Relaxed surfaces of La2Ir (Pnma)

Miller indices refer to the conventional cell with roughly a = 13.6 Å, b = 4.3 Å, c = 6.8 Å. A slab's termination, or an adsorbate's site, needn't be the most stable one. Unless it was free, the lattice is the bulk crystal's, which may come from another functional.

A (101) slab (8 Ir and 16 La atoms), relaxed in r2SCAN:
24
Lattice="4.2974 0 0 0 15.3171 0 0 0 25.7485" pbc="T T F"
La 3.223 13.596 8.008
La 3.223 2.66 8.497
La 1.074 10.015 8.453
La 3.223 6.315 8.596
Ir 1.074 4.524 8.69
Ir 1.074 12.72 9.546
Ir 3.223 8.918 9.952
La 1.074 0.004 10.963
La 3.223 11.632 11.181
Ir 3.223 1.902 11.302
La 1.074 3.815 11.411
La 1.074 7.949 11.596
La 3.223 1.374 14.152
La 3.223 5.508 14.337
Ir 1.074 7.421 14.446
La 1.074 13.007 14.567
La 3.223 9.319 14.785
Ir 1.074 0.405 15.796
Ir 3.223 11.92 16.202
Ir 3.223 4.799 17.059
La 1.074 3.008 17.152
La 1.074 6.663 17.251
La 3.223 14.624 17.295
La 1.074 11.044 17.74

A (102) slab (16 Ir and 32 La atoms), relaxed in r2SCAN with the first 23 atoms held:
48
Lattice="4.2974 0 0 0 28.2073 0 0 0 30.4517" pbc="T T F"
La 1.074 21.036 12.416
La 3.223 6.714 12.471
La 3.223 24.642 12.597
La 1.074 10.315 12.909
La 1.074 0.036 13.035
La 3.223 13.922 13.09
Ir 3.223 1.803 13.768
La 1.074 3.625 14.341
Ir 3.223 8.983 14.277
La 3.223 18.073 14.51
Ir 1.074 12.714 14.574
Ir 1.074 19.894 15.082
La 1.074 7.776 15.761
La 3.223 21.661 15.816
La 3.223 11.382 15.942
La 1.074 25.263 16.254
La 3.223 0.662 16.435
La 1.074 14.984 16.38
Ir 3.223 16.751 17.113
Ir 3.223 23.931 17.622
La 1.074 18.572 17.686
La 3.223 4.813 17.855
Ir 1.074 27.661 17.919
La 3.223 16.48 7.901
Ir 1.074 18.204 8.573
La 3.223 19.96 9.099
La 1.074 23.574 9.602
La 1.074 13.348 9.699
La 3.223 27.164 9.812
Ir 3.223 14.972 10.375
Ir 3.223 22.232 10.909
La 1.074 16.878 11.023
La 3.223 3.231 11.227
Ir 1.074 26.004 11.159
Ir 1.074 4.973 11.899
Ir 1.074 6.642 18.427
La 1.074 22.772 19.011
La 3.223 8.393 19.175
La 3.223 26.34 19.229
La 1.074 12.001 19.566
La 1.074 1.758 19.766
La 3.223 15.635 19.8
Ir 3.223 3.494 20.315
La 1.074 5.238 20.98
Ir 3.223 10.644 21.042
Ir 1.074 14.337 21.094
La 1.074 9.535 22.405
La 3.223 13.141 22.504

A (201) slab (12 Ir and 24 La atoms), relaxed in r2SCAN with the first 14 atoms held:
36
Lattice="4.2974 0 0 0 19.427 0 0 0 30.8148" pbc="T T F"
La 3.223 4.479 12.677
La 1.074 15.123 13.282
La 1.074 10.835 14.21
La 1.074 1.297 14.384
Ir 1.074 4.211 14.571
Ir 3.223 8.979 14.66
La 1.074 7.087 14.945
La 3.223 17.414 15.87
Ir 3.223 0.863 16.244
Ir 1.074 15.522 16.154
La 3.223 3.777 16.43
La 3.223 13.667 16.605
La 3.223 9.379 17.533
La 1.074 0.596 18.138
La 3.223 0.612 8.299
La 1.074 4.836 8.841
La 1.074 15.99 9.534
Ir 3.223 3.392 9.738
Ir 1.074 18.893 9.783
La 3.223 12.476 10.937
La 1.074 2.02 10.976
Ir 3.223 15.39 11.326
Ir 1.074 10.706 11.403
La 3.223 8.843 11.723
La 3.223 18.239 11.664
La 1.074 15.659 19.092
La 1.074 6.263 19.151
Ir 3.223 13.796 19.412
Ir 1.074 9.111 19.489
La 3.223 3.055 19.838
La 1.074 12.026 19.878
Ir 3.223 5.608 21.032
Ir 1.074 1.683 21.076
La 3.223 8.512 21.281
La 3.223 0.239 21.974
La 1.074 4.462 22.516
